Relaxed surfaces of SbAsTe3 (Pnma)

Miller indices refer to the conventional cell with roughly a = 10.2 Å, b = 4.1 Å, c = 15.0 Å. A slab's termination, or an adsorbate's site, needn't be the most stable one. Unless it was free, the lattice is the bulk crystal's, which may come from another functional.

A (001) slab (4 As, 4 Sb and 12 Te atoms), relaxed in r2SCAN+rVV10:
20
Lattice="4.1334 0 0 0 10.2083 0 0 0 28.1009" pbc="T T F"
Te 3.1 7.145 7.079
Sb 1.033 5.531 8.314
Te 1.033 0.14 8.472
As 3.1 8.764 9.53
Te 3.1 3.345 9.848
Te 1.033 6.937 10.76
As 1.033 1.471 10.94
Te 3.1 10.1 11.992
Sb 3.1 4.657 12.338
Te 1.033 2.951 13.474
Te 1.033 8.055 14.627
Sb 3.1 9.761 15.763
Te 3.1 4.996 16.108
As 1.033 6.576 17.161
Te 1.033 1.833 17.341
Te 3.1 8.449 18.253
As 3.1 3.659 18.571
Te 1.033 5.244 19.629
Sb 1.033 0.427 19.786
Te 3.1 2.041 21.022

A (103) slab (12 As, 12 Sb and 36 Te atoms), relaxed in r2SCAN+rVV10 with the first 29 atoms held:
60
Lattice="4.1334 0 0 0 34.1006 0 0 0 29.3135" pbc="T T F"
Te 1.033 1.795 11.63
Te 3.1 5.289 11.896
Te 1.033 8.669 12.006
Te 1.033 22.488 11.969
As 3.1 20.63 12.219
Te 1.033 18.427 12.483
Sb 3.1 15.822 12.902
Te 1.033 13.771 13.193
Sb 1.033 33.572 13.245
As 3.1 2.936 13.532
As 1.033 6.231 13.518
Sb 3.1 9.696 13.805
Te 3.1 29.498 13.857
Sb 1.033 27.446 14.148
Te 3.1 24.841 14.567
As 1.033 22.639 14.831
Te 3.1 0.499 15.044
Te 3.1 20.78 15.081
Te 1.033 3.878 15.154
Te 3.1 7.373 15.42
Te 1.033 10.962 16.12
Te 3.1 14.457 16.387
Te 1.033 17.836 16.496
Te 1.033 31.656 16.459
As 3.1 29.798 16.709
Te 1.033 27.595 16.974
Sb 3.1 24.99 17.392
Sb 1.033 8.64 17.735
Te 1.033 22.939 17.683
Te 1.033 26.698 7.155
Te 3.1 30.234 7.308
Te 1.033 33.737 7.476
As 3.1 27.96 8.848
Sb 1.033 24.617 8.966
As 1.033 31.164 8.977
Sb 3.1 0.513 9.301
Te 3.1 20.272 9.361
Sb 1.033 18.206 9.688
Te 3.1 15.694 10.139
As 1.033 13.243 10.591
Te 1.033 28.888 10.564
Te 3.1 11.473 10.686
Te 3.1 25.627 10.679
Te 3.1 32.267 10.88
As 3.1 12.099 17.957
As 1.033 15.333 18.142
Te 3.1 4.507 18.317
Sb 3.1 18.703 18.263
Sb 1.033 2.343 18.586
Te 3.1 33.938 18.964
As 1.033 31.714 19.358
Te 3.1 9.675 19.512
Te 1.033 13.039 19.634
Te 3.1 29.864 19.568
Te 3.1 16.473 19.9
Te 1.033 6.828 20.791
As 3.1 5.052 20.898
Te 1.033 2.583 21.335
Sb 3.1 0.12 21.782
Te 1.033 32.164 22.161

A (102) slab (8 As, 8 Sb and 24 Te atoms), relaxed in r2SCAN+rVV10:
40
Lattice="4.1334 0 0 0 25.3339 0 0 0 25.0428" pbc="T T F"
Te 1.033 18.784 7.237
Te 3.1 3.143 7.924
As 1.033 4.909 8.116
Te 3.1 7.464 8.129
Te 3.1 22.169 8.052
Sb 1.033 9.961 8.162
Te 3.1 12.075 8.175
Sb 1.033 16.348 8.547
Te 1.033 0.146 8.737
As 3.1 19.659 9.139
As 1.033 22.805 9.872
Te 3.1 16.971 10.43
Sb 3.1 0.886 10.646
Te 1.033 4.995 10.75
Sb 3.1 7.165 10.873
Te 1.033 9.702 10.973
As 3.1 11.967 11.002
Te 1.033 20.218 11.018
Te 1.033 13.805 11.175
Te 3.1 23.627 11.86
Te 1.033 1.707 13.183
Te 3.1 11.528 13.868
Te 3.1 5.116 14.025
As 1.033 13.367 14.041
Te 3.1 15.632 14.07
Sb 1.033 18.169 14.169
Te 3.1 20.339 14.292
Sb 1.033 24.448 14.397
Te 1.033 8.363 14.613
As 3.1 2.529 15.171
As 1.033 5.675 15.904
Te 3.1 25.188 16.306
Sb 3.1 8.986 16.495
Te 1.033 13.259 16.868
Sb 3.1 15.372 16.88
Te 1.033 17.87 16.914
As 3.1 20.425 16.927
Te 1.033 3.164 16.991
Te 1.033 22.191 17.119
Te 3.1 6.549 17.806
